Relaxed surfaces of MoVZn2LiO8 (R3)

Miller indices refer to the conventional cell with roughly a = 14.3 Å, c = 9.5 Å. A slab's termination, or an adsorbate's site, needn't be the most stable one. Unless it was free, the lattice is the bulk crystal's, which may come from another functional.

A (10-10) slab (6 Li, 6 Mo, 48 O, 6 V and 12 Zn atoms), relaxed in r2SCAN with the first 36 atoms held:
78
Lattice="9.4686 0 0 0 14.5266 0 0 0 24.4795" pbc="T T F"
O 3.953 2.568 8.893
Mo 3.95 4.321 8.992
O 5.485 4.882 9.712
O 2.639 4.863 10.007
O 8.562 9.784 10.142
O 5.406 14.436 10.126
O 8.952 0.147 10.298
Mo 0.794 1.297 10.336
Zn 4.154 1.267 10.348
O 8.562 4.833 10.299
O 2.639 9.516 10.262
O 5.485 9.251 10.393
Zn 8.578 12.733 10.42
O 2.329 0.393 10.462
V 5.466 12.78 10.463
Li 2.401 12.886 10.614
Mo 3.95 8.908 11.239
Zn 7.311 8.913 11.206
O 6.907 12.393 11.253
Li 5.557 6.031 11.397
O 3.841 7.129 11.445
O 4.086 12.317 11.416
O 0.594 6.83 11.505
O 7.242 7.009 11.489
O 0.685 12.296 11.541
Zn 2.265 5.94 11.627
V 8.622 5.953 11.565
O 0.685 2.366 11.774
O 4.086 2.463 11.856
O 6.907 2.567 12.003
Li 2.401 2.873 12.749
V 5.466 3.057 12.733
Zn 8.578 3.118 12.713
O 5.442 4.789 12.814
O 3.953 9.699 12.806
O 8.599 5.016 13.023
O 8.694 2.148 6.241
O 5.858 2.365 6.155
O 2.589 12.008 6.215
Mo 7.142 1.743 7.044
O 0.916 14.094 7.037
Zn 0.72 1.389 7.094
Li 8.68 13.282 7.24
O 7.06 14.431 7.181
V 2.41 13.139 7.329
O 3.762 4.973 7.436
O 3.764 14.194 7.374
O 7.174 9.79 7.715
O 0.507 9.732 7.765
Zn 5.462 13.639 7.807
V 8.525 10.293 8.504
Li 5.644 10.179 8.596
O 8.596 12.064 8.62
O 7.15 2.399 8.7
O 0.842 2.213 8.836
Zn 1.807 10.513 8.787
O 5.437 12.031 8.909
O 2.32 12.289 8.888
Zn 7.016 3.751 9.995
O 6.894 9.507 13.008
O 2.193 4.636 13.07
O 0.595 9.86 13.086
Zn 3.703 11.558 13.075
Mo 0.65 11.629 13.224
Zn 0.751 8.04 13.471
O 2.209 12.118 14.014
O 2.208 7.119 14.119
O 8.809 12.234 14.098
O 5.443 2.517 14.245
Zn 4.916 5.643 14.408
O 8.622 7.626 14.469
Mo 7.043 8.54 14.496
V 2.128 5.459 14.627
O 5.792 7.274 14.639
Li 8.688 5.762 14.805
O 0.76 5.041 15.445
O 3.546 5.075 15.502
O 6.96 9.578 15.826

A (10-10) slab with H2O added as an adsorbate (2 H, 6 Li, 6 Mo, 49 O, 6 V and 12 Zn atoms), relaxed in r2SCAN with the first 25 atoms held:
81
Lattice="9.4686 0 0 0 14.5266 0 0 0 24.4795" pbc="T T F"
O 8.694 2.148 6.24
O 5.858 2.365 6.154
O 2.589 12.008 6.215
Mo 7.142 1.743 7.043
O 0.916 14.094 7.037
Zn 0.72 1.389 7.093
Li 8.68 13.282 7.239
O 7.06 14.431 7.18
V 2.41 13.139 7.328
O 3.762 4.973 7.435
O 3.764 14.194 7.373
O 7.174 9.79 7.715
O 0.507 9.732 7.764
Zn 5.462 13.639 7.806
V 8.525 10.293 8.503
Li 5.644 10.179 8.595
O 8.596 12.064 8.619
O 7.15 2.399 8.699
O 0.842 2.213 8.835
Zn 1.807 10.513 8.786
O 3.953 2.568 8.892
O 5.437 12.031 8.908
O 2.32 12.289 8.887
Mo 3.95 4.321 8.991
Zn 7.016 3.751 9.994
O 5.497 4.904 9.775
O 2.596 4.828 10.04
O 5.442 14.47 9.991
O 2.604 9.416 10.16
O 8.502 9.817 10.167
O 8.991 0.119 10.267
Mo 0.809 1.285 10.335
Zn 4.179 1.313 10.345
O 8.551 4.923 10.37
O 5.409 9.229 10.353
Zn 8.662 12.654 10.42
V 5.498 12.821 10.446
O 2.354 0.419 10.504
Li 2.39 12.968 10.621
Mo 3.895 8.851 11.194
O 6.929 12.449 11.222
Zn 7.249 9.02 11.257
Li 5.474 6.03 11.35
O 4.115 12.432 11.44
O 3.76 7.1 11.486
O 7.16 7.07 11.459
Zn 2.164 5.832 11.59
V 8.527 6.05 11.611
O 0.736 12.32 11.564
O 0.664 2.361 11.767
O 7.012 2.866 11.76
O 0.562 6.964 11.761
O 4.193 2.259 12.029
Li 2.463 2.881 12.511
V 5.564 3.098 12.75
Zn 8.685 3.255 12.719
O 5.192 4.8 12.799
O 3.844 9.675 12.759
Zn 3.733 11.554 13.029
O 1.985 4.57 13.052
O 8.356 5.151 13.065
O 6.773 9.477 13.064
O 0.646 9.847 13.115
Mo 0.701 11.616 13.245
Zn 0.701 8.007 13.505
O 2.259 12.091 14.032
O 8.858 12.199 14.131
O 5.922 2.614 14.25
O 2.008 6.962 14.368
Zn 4.764 5.638 14.455
O 8.732 2.591 14.593
O 8.568 7.732 14.611
Mo 6.937 8.528 14.568
V 1.951 5.279 14.661
O 5.772 7.17 14.705
Li 8.587 5.831 14.845
H 7.796 2.5 14.862
H 9.172 3.312 15.124
O 0.549 4.772 15.44
O 3.407 4.846 15.448
O 6.741 9.571 15.88

A (10-10) slab with H2O added as an adsorbate (2 H, 6 Li, 6 Mo, 49 O, 6 V and 12 Zn atoms), relaxed in r2SCAN with the first 25 atoms held:
81
Lattice="9.4686 0 0 0 14.5266 0 0 0 24.4795" pbc="T T F"
O 8.694 2.148 6.24
O 5.858 2.365 6.154
O 2.589 12.008 6.215
Mo 7.142 1.743 7.043
O 0.916 14.094 7.037
Zn 0.72 1.389 7.093
Li 8.68 13.282 7.239
O 7.06 14.431 7.18
V 2.41 13.139 7.328
O 3.762 4.973 7.435
O 3.764 14.194 7.373
O 7.174 9.79 7.715
O 0.507 9.732 7.764
Zn 5.462 13.639 7.806
V 8.525 10.293 8.503
Li 5.644 10.179 8.595
O 8.596 12.064 8.619
O 7.15 2.399 8.699
O 0.842 2.213 8.835
Zn 1.807 10.513 8.786
O 3.953 2.568 8.892
O 5.437 12.031 8.908
O 2.32 12.289 8.887
Mo 3.95 4.321 8.991
Zn 7.016 3.751 9.994
O 5.506 4.901 9.774
O 2.607 4.84 10.049
O 5.48 14.471 9.983
O 2.628 9.424 10.144
O 8.524 9.817 10.164
O 9.057 0.083 10.252
Mo 0.868 1.248 10.315
Zn 4.229 1.316 10.339
O 5.435 9.224 10.345
Zn 8.702 12.605 10.435
V 5.524 12.821 10.444
O 2.412 0.388 10.453
O 8.584 4.855 10.509
Li 2.419 12.932 10.629
Mo 3.914 8.841 11.176
O 6.956 12.443 11.213
Zn 7.265 9.054 11.279
Li 5.474 6.03 11.37
O 3.782 7.087 11.435
O 4.147 12.441 11.448
O 7.171 7.083 11.519
Zn 2.196 5.847 11.64
O 0.771 12.286 11.577
O 7.081 2.824 11.747
V 8.532 6.073 11.705
O 0.753 2.288 11.793
O 0.547 6.968 11.796
O 4.246 2.277 12.013
Zn 8.84 3.464 12.318
Li 2.531 2.908 12.563
V 5.63 3.088 12.739
O 3.87 9.662 12.739
O 5.307 4.779 12.811
Zn 3.775 11.533 13.029
O 1.96 4.566 13.051
O 8.389 5.127 13.146
O 6.877 9.63 13.06
O 0.603 9.863 13.221
Mo 0.73 11.629 13.284
Zn 0.68 8.009 13.623
O 2.311 12.087 14.035
O 2.168 7.065 14.215
O 8.925 12.295 14.165
O 5.953 2.614 14.262
O 5.599 7.417 14.527
Mo 6.935 8.597 14.526
V 2.063 5.398 14.638
Zn 5.023 5.624 14.556
O 8.484 7.643 14.571
Li 8.492 5.662 15.009
H 6.52 3.794 15.227
O 3.514 4.935 15.421
O 0.716 5.061 15.519
O 6.669 4.71 15.619
O 6.802 9.589 15.889
H 6.444 4.628 16.554

A (10-10) slab with H2O added as an adsorbate (2 H, 6 Li, 6 Mo, 49 O, 6 V and 12 Zn atoms), relaxed in r2SCAN with the first 25 atoms held:
81
Lattice="9.4686 0 0 0 14.5266 0 0 0 24.4795" pbc="T T F"
O 8.694 2.148 6.24
O 5.858 2.365 6.154
O 2.589 12.008 6.215
Mo 7.142 1.743 7.043
O 0.916 14.094 7.037
Zn 0.72 1.389 7.093
Li 8.68 13.282 7.239
O 7.06 14.431 7.18
V 2.41 13.139 7.328
O 3.762 4.973 7.435
O 3.764 14.194 7.373
O 7.174 9.79 7.715
O 0.507 9.732 7.764
Zn 5.462 13.639 7.806
V 8.525 10.293 8.503
Li 5.644 10.179 8.595
O 8.596 12.064 8.619
O 7.15 2.399 8.699
O 0.842 2.213 8.835
Zn 1.807 10.513 8.786
O 3.953 2.568 8.892
O 5.437 12.031 8.908
O 2.32 12.289 8.887
Mo 3.95 4.321 8.991
Zn 7.016 3.751 9.994
O 5.518 4.908 9.745
O 5.445 14.461 10.001
O 2.62 4.858 10.058
O 9.013 0.1 10.243
O 2.61 9.445 10.164
O 8.534 9.809 10.162
Mo 0.833 1.255 10.321
Zn 4.192 1.306 10.335
O 5.428 9.227 10.337
Zn 8.649 12.626 10.432
O 2.369 0.385 10.468
O 8.62 4.796 10.546
V 5.501 12.808 10.456
Li 2.435 12.917 10.633
Mo 3.905 8.894 11.203
Zn 7.255 8.956 11.163
Li 5.46 6.052 11.306
O 6.933 12.442 11.282
O 4.147 12.404 11.442
O 7.195 7.019 11.463
O 3.773 7.137 11.498
O 0.774 12.298 11.498
Zn 2.243 5.829 11.663
V 8.559 6.031 11.713
O 0.699 2.288 11.806
O 7.026 2.839 11.765
O 0.571 6.933 11.819
O 4.164 2.321 11.965
Zn 8.763 3.427 12.38
Li 2.47 2.873 12.587
V 5.54 3.125 12.721
O 3.88 9.741 12.735
O 5.236 4.851 12.76
O 6.862 9.416 12.991
O 1.96 4.558 13.091
O 0.728 9.833 13.065
O 8.381 5.14 13.19
Mo 0.815 11.6 13.177
Zn 4.095 11.651 13.231
Zn 0.808 8.029 13.567
H 6.542 12.125 13.616
O 2.365 12.091 13.923
O 8.947 12.176 14.059
O 5.76 2.631 14.22
O 2.237 7.042 14.243
O 5.778 11.96 14.194
Zn 4.863 5.67 14.429
Mo 7.013 8.568 14.536
V 2.072 5.377 14.673
O 5.851 7.228 14.722
O 8.642 7.786 14.657
H 6.087 11.295 14.849
Li 8.64 5.833 14.971
O 3.523 4.912 15.456
O 0.723 5.077 15.564
O 6.734 9.777 15.717

A (10-10) slab with NH3 added as an adsorbate (3 H, 6 Li, 6 Mo, 1 N, 48 O, 6 V and 12 Zn atoms), relaxed in r2SCAN with the first 20 atoms held:
82
Lattice="9.4686 0 0 0 14.5266 0 0 0 24.4795" pbc="T T F"
O 6.96 9.578 6.154
O 0.76 5.041 6.535
O 3.546 5.075 6.479
Li 8.688 5.762 7.175
O 5.792 7.274 7.342
V 2.128 5.459 7.354
O 8.622 7.626 7.512
Mo 7.043 8.54 7.484
Zn 4.916 5.643 7.572
O 5.443 2.517 7.736
O 2.208 7.119 7.861
O 8.809 12.234 7.882
O 2.209 12.118 7.966
Zn 0.751 8.04 8.51
Mo 0.65 11.629 8.756
O 2.193 4.636 8.911
O 0.595 9.86 8.895
Zn 3.703 11.558 8.906
O 8.599 5.016 8.957
O 6.894 9.507 8.972
V 5.477 3.06 9.242
O 5.336 4.804 9.207
O 3.8 9.711 9.398
Zn 8.751 3.283 9.701
Li 2.483 3.199 9.976
O 4.167 2.366 10.177
O 6.994 2.733 10.189
Zn 2.268 5.921 10.327
O 0.589 6.941 10.334
O 0.706 2.282 10.426
V 8.603 5.99 10.391
O 0.718 12.313 10.439
O 7.227 6.997 10.5
O 4.2 12.41 10.497
Li 5.503 6.026 10.676
O 3.77 7.131 10.744
Zn 7.314 8.97 10.756
O 7.024 12.389 10.867
Mo 3.926 8.904 10.968
Li 2.418 12.84 11.305
O 2.447 0.278 11.475
O 8.572 4.801 11.602
V 5.549 12.721 11.556
Zn 4.248 1.209 11.681
O 2.596 4.502 11.673
O 5.514 9.206 11.668
Zn 8.761 12.416 11.746
Mo 0.92 1.115 11.793
O 8.566 9.821 11.809
O 9.108 14.487 11.925
Zn 7.022 3.655 11.989
O 2.768 9.551 12.107
O 5.485 14.379 12.108
O 5.472 4.791 12.199
Mo 3.887 4.188 12.88
O 5.396 11.895 13.051
O 2.071 12.375 13.06
O 4.042 2.437 13.186
O 1.096 1.943 13.349
O 7.295 2.433 13.413
V 8.548 10.133 13.516
Li 5.527 10.016 13.565
O 8.56 11.906 13.574
Zn 2.062 10.434 13.722
Zn 5.459 13.631 14.082
O 0.509 9.531 14.232
O 3.543 5.023 14.314
O 7.202 9.538 14.25
V 2.373 12.895 14.67
O 3.737 13.904 14.745
H 3.744 8.125 14.802
O 7.038 14.385 14.843
N 4.316 8.958 14.911
Li 8.628 13.157 14.893
Zn 0.804 1.108 15.042
Mo 7.228 1.682 15.023
H 5.204 8.628 15.285
O 0.953 13.806 15.26
O 2.619 11.428 15.436
H 3.883 9.508 15.648
O 8.797 1.938 15.86
O 5.976 2.347 15.935

A (10-10) slab with NH3 added as an adsorbate (3 H, 6 Li, 6 Mo, 1 N, 48 O, 6 V and 12 Zn atoms), relaxed in r2SCAN with the first 25 atoms held:
82
Lattice="9.4686 0 0 0 14.5266 0 0 0 24.4795" pbc="T T F"
O 8.694 2.148 6.24
O 5.858 2.365 6.154
O 2.589 12.008 6.215
Mo 7.142 1.743 7.043
O 0.916 14.094 7.037
Zn 0.72 1.389 7.093
Li 8.68 13.282 7.239
O 7.06 14.431 7.18
V 2.41 13.139 7.328
O 3.762 4.973 7.435
O 3.764 14.194 7.373
O 7.174 9.79 7.715
O 0.507 9.732 7.764
Zn 5.462 13.639 7.806
V 8.525 10.293 8.503
Li 5.644 10.179 8.595
O 8.596 12.064 8.619
O 7.15 2.399 8.699
O 0.842 2.213 8.835
Zn 1.807 10.513 8.786
O 3.953 2.568 8.892
O 5.437 12.031 8.908
O 2.32 12.289 8.887
Mo 3.95 4.321 8.991
Zn 7.016 3.751 9.994
O 5.517 4.91 9.751
O 2.598 4.866 10.017
O 5.453 14.469 9.991
O 2.641 9.431 10.146
O 9.031 0.094 10.236
O 8.519 9.822 10.17
Mo 0.842 1.262 10.327
Zn 4.191 1.316 10.338
O 5.449 9.225 10.362
Zn 8.682 12.634 10.425
V 5.511 12.82 10.444
O 2.38 0.389 10.48
O 8.588 4.845 10.541
Li 2.409 12.95 10.621
Mo 3.922 8.846 11.182
O 6.944 12.444 11.219
Li 5.506 6.053 11.307
Zn 7.279 9.051 11.297
O 3.788 7.096 11.443
O 4.132 12.428 11.441
O 7.211 7.085 11.519
Zn 2.228 5.782 11.642
O 0.754 12.314 11.575
V 8.561 6.066 11.724
O 0.677 2.278 11.806
O 7.03 2.846 11.773
O 0.595 6.941 11.811
O 4.171 2.352 11.944
Zn 8.773 3.445 12.371
V 5.533 3.135 12.712
O 5.253 4.863 12.755
O 3.877 9.656 12.758
Li 2.464 2.698 12.898
Zn 3.773 11.528 13.026
O 1.961 4.526 13.068
O 6.858 9.52 13.108
O 8.395 5.146 13.184
O 0.699 9.869 13.166
Mo 0.748 11.639 13.266
Zn 0.832 8.024 13.57
O 2.319 12.136 14.025
O 5.698 2.623 14.223
O 2.259 7.011 14.222
O 8.92 12.237 14.164
Zn 4.873 5.676 14.429
V 2.086 5.339 14.638
O 8.669 7.72 14.606
Mo 7.051 8.546 14.597
O 5.864 7.214 14.737
N 2.634 1.849 14.751
H 2.524 0.845 14.859
H 3.606 2.057 14.981
Li 8.666 5.805 14.964
O 3.537 4.855 15.418
H 2.083 2.273 15.493
O 0.746 5.015 15.539
O 6.898 9.574 15.928

A (10-10) slab with NH3 added as an adsorbate (3 H, 6 Li, 6 Mo, 1 N, 48 O, 6 V and 12 Zn atoms), relaxed in r2SCAN with the first 25 atoms held:
82
Lattice="9.4686 0 0 0 14.5266 0 0 0 24.4795" pbc="T T F"
O 8.694 2.148 6.24
O 5.858 2.365 6.154
O 2.589 12.008 6.215
Mo 7.142 1.743 7.043
O 0.916 14.094 7.037
Zn 0.72 1.389 7.093
Li 8.68 13.282 7.239
O 7.06 14.431 7.18
V 2.41 13.139 7.328
O 3.762 4.973 7.435
O 3.764 14.194 7.373
O 7.174 9.79 7.715
O 0.507 9.732 7.764
Zn 5.462 13.639 7.806
V 8.525 10.293 8.503
Li 5.644 10.179 8.595
O 8.596 12.064 8.619
O 7.15 2.399 8.699
O 0.842 2.213 8.835
Zn 1.807 10.513 8.786
O 3.953 2.568 8.892
O 5.437 12.031 8.908
O 2.32 12.289 8.887
Mo 3.95 4.321 8.991
Zn 7.016 3.751 9.994
O 5.516 4.908 9.751
O 5.455 14.462 9.996
O 2.62 4.859 10.059
O 9.016 0.098 10.246
O 2.623 9.441 10.154
O 8.524 9.816 10.167
Mo 0.836 1.252 10.319
Zn 4.194 1.297 10.323
O 5.442 9.249 10.364
Zn 8.659 12.618 10.434
O 2.372 0.383 10.465
O 8.601 4.827 10.545
V 5.505 12.808 10.453
Li 2.439 12.91 10.636
Mo 3.912 8.906 11.21
Zn 7.26 9.014 11.235
Li 5.474 6.058 11.32
O 6.938 12.439 11.272
O 4.149 12.403 11.433
O 3.785 7.147 11.51
O 7.203 7.058 11.508
O 0.781 12.301 11.505
Zn 2.249 5.845 11.657
V 8.561 6.053 11.724
O 0.709 2.294 11.8
O 7.041 2.828 11.758
O 0.581 6.944 11.824
O 4.177 2.311 11.956
Zn 8.776 3.44 12.362
Li 2.482 2.891 12.551
V 5.556 3.104 12.715
O 3.864 9.764 12.735
O 5.257 4.829 12.764
O 1.976 4.567 13.082
O 6.856 9.466 13.068
O 0.732 9.854 13.11
O 8.393 5.139 13.188
Mo 0.84 11.624 13.193
Zn 4.146 11.666 13.243
Zn 0.84 8.041 13.569
H 6.583 12.147 13.625
O 2.393 12.12 13.915
O 8.998 12.235 14.092
O 5.777 2.584 14.208
O 2.252 7.037 14.258
N 5.791 12.07 14.265
Zn 4.88 5.645 14.433
O 8.672 7.751 14.637
Mo 7.042 8.534 14.574
V 2.086 5.368 14.671
O 5.886 7.184 14.731
H 5.746 12.944 14.779
H 6.055 11.345 14.938
Li 8.659 5.813 14.966
O 3.534 4.889 15.452
O 0.739 5.053 15.559
O 6.811 9.648 15.843

A (10-10) slab (6 Li, 6 Mo, 48 O, 6 V and 12 Zn atoms), relaxed in r2SCAN with the first 25 atoms held:
78
Lattice="9.4686 0 0 0 14.5266 0 0 0 24.4795" pbc="T T F"
O 8.694 2.148 6.24
O 5.858 2.365 6.154
O 2.589 12.008 6.215
Mo 7.142 1.743 7.043
O 0.916 14.094 7.037
Zn 0.72 1.389 7.093
Li 8.68 13.282 7.239
O 7.06 14.431 7.18
V 2.41 13.139 7.328
O 3.762 4.973 7.435
O 3.764 14.194 7.373
O 7.174 9.79 7.715
O 0.507 9.732 7.764
Zn 5.462 13.639 7.806
V 8.525 10.293 8.503
Li 5.644 10.179 8.595
O 8.596 12.064 8.619
O 7.15 2.399 8.699
O 0.842 2.213 8.835
Zn 1.807 10.513 8.786
O 3.953 2.568 8.892
O 5.437 12.031 8.908
O 2.32 12.289 8.887
Mo 3.95 4.321 8.991
Zn 7.016 3.751 9.994
O 5.516 4.908 9.748
O 2.608 4.849 10.046
O 5.463 14.467 9.989
O 2.639 9.43 10.144
O 9.024 0.098 10.237
O 8.519 9.823 10.169
Mo 0.84 1.257 10.321
Zn 4.203 1.31 10.335
O 5.449 9.234 10.357
Zn 8.686 12.626 10.428
V 5.515 12.817 10.445
O 2.38 0.39 10.464
O 8.59 4.845 10.534
Li 2.413 12.944 10.624
Mo 3.924 8.852 11.18
O 6.948 12.437 11.217
Li 5.502 6.048 11.315
Zn 7.276 9.056 11.297
O 3.795 7.099 11.437
O 4.137 12.426 11.443
O 7.205 7.085 11.507
O 0.762 12.337 11.573
Zn 2.226 5.814 11.652
V 8.557 6.071 11.714
O 0.705 2.291 11.801
O 7.047 2.842 11.761
O 0.585 6.954 11.798
O 4.181 2.31 11.969
Zn 8.783 3.453 12.368
Li 2.487 2.859 12.597
V 5.56 3.12 12.719
O 5.248 4.842 12.756
O 3.875 9.663 12.752
Zn 3.778 11.537 13.037
O 1.945 4.54 13.072
O 6.837 9.523 13.101
O 0.677 9.88 13.139
O 8.393 5.155 13.176
Mo 0.744 11.647 13.263
Zn 0.825 8.044 13.557
O 2.314 12.115 14.031
O 5.785 2.631 14.219
O 2.269 7.038 14.178
O 8.914 12.243 14.159
Zn 4.882 5.659 14.435
V 2.079 5.381 14.643
O 8.668 7.743 14.597
Mo 7.043 8.55 14.59
O 5.882 7.194 14.725
Li 8.636 5.831 14.962
O 3.521 4.896 15.427
O 0.737 5.103 15.546
O 6.872 9.573 15.921
